Relaxed crystal structures

Ag2CdGeTe4 (I-4), relaxed in HSE06+D3:
{"group": "I-4", "cell": {"a": 6.323, "c": 12.259}, "sites": [["Ag", "2a", 0, 0, 0], ["Ag", "2c", 0, 0.5, 0.25], ["Cd", "2b", 0, 0, 0.5], ["Ge", "2d", 0, 0.5, 0.75], ["Te", "8g", 0.2332, 0.2593, 0.8696]]}

Cu2BeGeTe4 (I-4), relaxed in HSE06+D3:
{"group": "I-4", "cell": {"a": 5.851, "c": 11.404}, "sites": [["Cu", "2a", 0, 0, 0], ["Cu", "2c", 0, 0.5, 0.25], ["Be", "2b", 0, 0, 0.5], ["Ge", "2d", 0, 0.5, 0.75], ["Te", "8g", 0.2371, 0.243, 0.3824]]}

Cu2BeGeTe4 (I-42m), relaxed in HSE06+D3:
{"group": "I-42m", "cell": {"a": 5.746, "c": 11.835}, "sites": [["Be", "2a", 0, 0, 0], ["Ge", "2b", 0, 0, 0.5], ["Cu", "4d", 0, 0.5, 0.25], ["Te", "8i", 0.237, 0.237, 0.1248]]}

Cu2ZnGeTe2S2 (C2), relaxed in HSE06+D3:
{"group": "C2", "cell": {"a": 12.427, "b": 5.576, "c": 5.568, "beta": 115.59}, "sites": [["Cu", "4c", 0.2496, 0, 0.3078], ["Zn", "2a", 0, 0.5263, 0], ["Ge", "2b", 0, 0.9659, 0.5], ["Te", "4c", 0.1364, 0.2386, 0.8791], ["S", "4c", 0.1212, 0.7498, 0.3769]]}

Cu2ZnGeTe2S2 (Fmm2), relaxed in HSE06+D3:
{"group": "Fmm2", "cell": {"a": 8.033, "b": 7.783, "c": 11.184}, "sites": [["Zn", "4a", 0, 0, 0], ["Ge", "4a", 0, 0, 0.5113], ["Cu", "8b", 0.25, 0.25, 0.2941], ["Te", "8d", 0.2486, 0, 0.1475], ["S", "8c", 0, 0.2641, 0.8906]]}
